Relaxed surfaces of VPd6Al (P4/mmm)

Miller indices refer to the conventional cell with roughly a = 3.8 Å, c = 7.7 Å. A slab's termination, or an adsorbate's site, needn't be the most stable one. Unless it was free, the lattice is the bulk crystal's, which may come from another functional.

A (112) slab (10 Al, 60 Pd and 10 V atoms), relaxed in PBEsol:
80
Lattice="5.4283 0 0 0 18.7999 0 0 0 23.4704" pbc="T T F"
Pd 1.34 2.332 7.31
Pd 4.089 2.332 7.31
Pd 0 4.674 7.331
Pd 1.372 7.07 7.291
Pd 4.056 7.07 7.291
Pd 2.714 9.367 7.275
Pd 1.34 11.732 7.31
Pd 4.089 11.732 7.31
Pd 0 14.074 7.331
Pd 1.372 16.47 7.291
Pd 4.056 16.47 7.291
Pd 2.714 18.767 7.275
Al 2.714 4.678 7.441
Al 2.714 14.078 7.441
V 0 9.397 7.476
V 0 18.797 7.476
V 2.714 7.828 9.366
V 2.714 17.228 9.366
Pd 1.366 0.74 9.508
Pd 4.062 0.74 9.508
Al 0 3.114 9.466
Pd 2.714 3.114 9.55
Pd 0 7.814 9.522
Pd 1.366 10.14 9.508
Pd 4.062 10.14 9.508
Al 0 12.514 9.466
Pd 2.714 12.514 9.55
Pd 0 17.213 9.522
Pd 1.354 5.511 9.555
Pd 4.075 5.511 9.555
Pd 1.354 14.911 9.555
Pd 4.075 14.911 9.555
Pd 0 1.565 11.735
Al 2.714 1.565 11.735
V 0 6.265 11.735
Pd 2.714 6.265 11.735
Pd 1.353 8.579 11.713
Pd 4.075 8.579 11.713
Pd 0 10.965 11.735
Al 2.714 10.965 11.735
V 0 15.665 11.735
Pd 2.714 15.665 11.735
Pd 1.353 17.979 11.713
Pd 4.075 17.979 11.713
Pd 1.353 3.952 11.758
Pd 4.075 3.952 11.758
Pd 1.353 13.352 11.758
Pd 4.075 13.352 11.758
Pd 2.714 0.017 13.921
Pd 0 4.717 13.948
Pd 1.354 7.02 13.915
Pd 4.075 7.02 13.915
Pd 2.714 9.417 13.921
Pd 0 14.117 13.948
Pd 1.354 16.42 13.915
Pd 4.075 16.42 13.915
Al 0 0.017 14.004
Pd 1.366 2.39 13.963
Pd 4.062 2.39 13.963
Al 0 9.417 14.004
Pd 1.366 11.79 13.963
Pd 4.062 11.79 13.963
V 2.714 4.703 14.104
V 2.714 14.102 14.104
V 0 3.133 15.994
Al 2.714 7.852 16.029
V 0 12.533 15.994
Al 2.714 17.252 16.029
Pd 0 7.856 16.14
Pd 0 17.256 16.14
Pd 1.34 0.798 16.161
Pd 4.089 0.798 16.161
Pd 2.714 3.164 16.196
Pd 1.372 5.461 16.18
Pd 4.056 5.461 16.18
Pd 1.34 10.198 16.161
Pd 4.089 10.198 16.161
Pd 2.714 12.564 16.196
Pd 1.372 14.86 16.18
Pd 4.056 14.86 16.18

A (001) slab (4 Al, 24 Pd and 4 V atoms), relaxed in PBEsol with the first 16 atoms held:
32
Lattice="5.4283 0 0 0 5.4283 0 0 0 27.949" pbc="T T F"
Pd 1.357 1.357 11.035
Pd 4.071 1.357 11.035
Pd 1.357 4.071 11.035
Pd 4.071 4.071 11.035
Al 0 0 12.995
Pd 2.714 0 12.995
Pd 0 2.714 12.995
Al 2.714 2.714 12.995
Pd 1.357 1.357 14.954
Pd 4.071 1.357 14.954
Pd 1.357 4.071 14.954
Pd 4.071 4.071 14.954
V 0 0 16.832
Pd 2.714 0 16.832
Pd 0 2.714 16.832
V 2.714 2.714 16.832
Pd 1.357 1.357 7.316
Pd 4.071 1.357 7.316
Pd 1.357 4.071 7.316
Pd 4.071 4.071 7.316
V 0 0 9.089
V 2.714 2.714 9.089
Pd 2.714 0 9.158
Pd 0 2.714 9.158
Pd 1.357 1.357 18.75
Pd 4.071 1.357 18.75
Pd 1.357 4.071 18.75
Pd 4.071 4.071 18.75
Al 0 0 20.491
Al 2.714 2.714 20.491
Pd 2.714 0 20.734
Pd 0 2.714 20.734

A (113) slab (12 Al, 72 Pd and 12 V atoms), relaxed in PBEsol:
96
Lattice="5.4283 0 0 0 22.3778 0 0 0 25.7293" pbc="T T F"
Pd 0 0.481 7.498
Al 2.714 0.873 7.545
Pd 1.358 3.005 7.734
Pd 4.07 3.005 7.734
Pd 1.362 14.316 7.829
Pd 4.066 14.316 7.829
Pd 0 16.552 8.134
Pd 2.714 5.241 8.216
V 0 5.307 8.41
V 2.714 16.413 8.384
Pd 1.336 7.544 8.652
Pd 4.092 7.544 8.652
Pd 1.383 18.814 8.728
Pd 4.045 18.814 8.728
Pd 2.714 21.189 8.911
Al 0 20.988 9.157
Pd 0 9.793 9.25
Al 2.714 9.861 9.275
Pd 1.379 12.126 9.531
Pd 4.049 12.126 9.531
Pd 1.355 1.086 9.741
Pd 4.074 1.086 9.741
V 2.714 3.351 9.926
Pd 0 3.358 10.045
V 0 14.497 9.95
Pd 2.714 14.375 10.16
Pd 1.35 16.713 10.474
Pd 4.079 16.713 10.474
Pd 1.371 5.611 10.575
Pd 4.057 5.611 10.575
Al 2.714 19.095 10.946
Al 0 7.892 10.963
Pd 2.714 7.971 10.964
Pd 0 18.999 11.079
Pd 1.366 21.354 11.4
Pd 4.062 21.354 11.4
Pd 1.357 10.308 11.593
Pd 4.071 10.308 11.593
V 2.714 12.498 11.826
Pd 0 12.623 11.799
Pd 2.714 1.225 12.048
V 0 1.339 11.998
Pd 1.359 3.537 12.338
Pd 4.069 3.537 12.338
Pd 1.367 14.838 12.437
Pd 4.061 14.838 12.437
Pd 2.714 17.199 12.789
Pd 0 5.83 12.94
Al 2.714 5.934 12.871
Al 0 17.096 12.859
Pd 1.347 8.192 13.292
Pd 4.081 8.192 13.292
Pd 1.355 19.493 13.392
Pd 4.074 19.493 13.392
V 2.714 21.691 13.732
Pd 0 21.804 13.681
Pd 2.714 10.407 13.93
V 0 10.531 13.903
Pd 1.357 12.721 14.136
Pd 4.072 12.721 14.136
Pd 1.348 1.676 14.33
Pd 4.08 1.676 14.33
Pd 2.714 4.031 14.651
Al 0 3.934 14.783
Pd 0 15.059 14.765
Al 2.714 15.137 14.767
Pd 1.343 17.418 15.154
Pd 4.085 17.418 15.154
Pd 1.365 6.317 15.256
Pd 4.064 6.317 15.256
Pd 0 8.654 15.57
Pd 2.714 19.671 15.685
V 2.714 8.533 15.779
V 0 19.678 15.803
Pd 1.359 21.943 15.989
Pd 4.069 21.943 15.989
Pd 1.335 10.903 16.198
Pd 4.093 10.903 16.198
Al 0 13.168 16.454
Pd 2.714 13.237 16.479
Al 2.714 2.041 16.572
Pd 0 1.84 16.818
Pd 1.331 4.215 17.001
Pd 4.097 4.215 17.001
Pd 1.378 15.485 17.077
Pd 4.051 15.485 17.077
V 0 6.616 17.345
V 2.714 17.722 17.319
Pd 0 17.788 17.513
Pd 2.714 6.477 17.595
Pd 1.352 8.713 17.9
Pd 4.076 8.713 17.9
Pd 1.356 20.024 17.995
Pd 4.072 20.024 17.995
Pd 2.714 0.171 18.231
Al 0 22.157 18.184

A (111) slab (8 Al, 48 Pd and 8 V atoms), relaxed in PBEsol:
64
Lattice="5.4283 0 0 0 16.2799 0 0 0 24.7952" pbc="T T F"
Pd 2.714 3.564 7.394
Al 0 3.474 7.547
Pd 1.374 1.286 7.924
Pd 4.054 1.286 7.924
Pd 1.313 9.469 8.027
Pd 4.115 9.469 8.027
Pd 0 15.313 8.524
Pd 2.714 7.234 8.564
V 2.714 15.393 8.734
V 0 7.317 8.76
Pd 1.337 5.058 9.129
Pd 4.091 5.058 9.129
Pd 1.35 13.129 9.162
Pd 4.078 13.129 9.162
Al 2.714 2.668 9.769
Al 0 10.879 9.821
Pd 0 2.684 9.905
Pd 2.714 10.86 9.879
Pd 1.345 0.378 10.474
Pd 4.083 0.378 10.474
Pd 1.368 8.568 10.526
Pd 4.06 8.568 10.526
V 0 14.406 10.948
Pd 0 6.32 11.135
V 2.714 6.329 11.062
Pd 2.714 14.438 11.128
Pd 1.367 4.113 11.74
Pd 4.061 4.113 11.74
Pd 1.349 12.242 11.767
Pd 4.079 12.242 11.767
Al 0 1.771 12.407
Pd 2.714 1.807 12.35
Pd 0 9.948 12.444
Al 2.714 9.984 12.388
Pd 1.365 15.793 13.027
Pd 4.063 15.793 13.027
Pd 1.347 7.643 13.055
Pd 4.081 7.643 13.055
V 0 5.426 13.733
Pd 2.714 5.435 13.66
Pd 0 13.597 13.667
V 2.714 13.629 13.847
Pd 1.346 3.187 14.269
Pd 4.082 3.187 14.269
Pd 1.369 11.377 14.321
Pd 4.06 11.377 14.321
Pd 0 0.895 14.916
Pd 2.714 9.071 14.89
Al 2.714 0.876 14.974
Al 0 9.087 15.026
Pd 1.364 14.906 15.633
Pd 4.064 14.906 15.633
Pd 1.377 6.697 15.666
Pd 4.051 6.697 15.666
V 2.714 4.438 16.034
V 0 12.642 16.061
Pd 0 4.521 16.23
Pd 2.714 12.721 16.271
Pd 1.401 2.286 16.768
Pd 4.027 2.286 16.768
Pd 1.34 10.468 16.87
Pd 4.088 10.468 16.87
Al 2.714 8.281 17.248
Pd 0 8.191 17.401
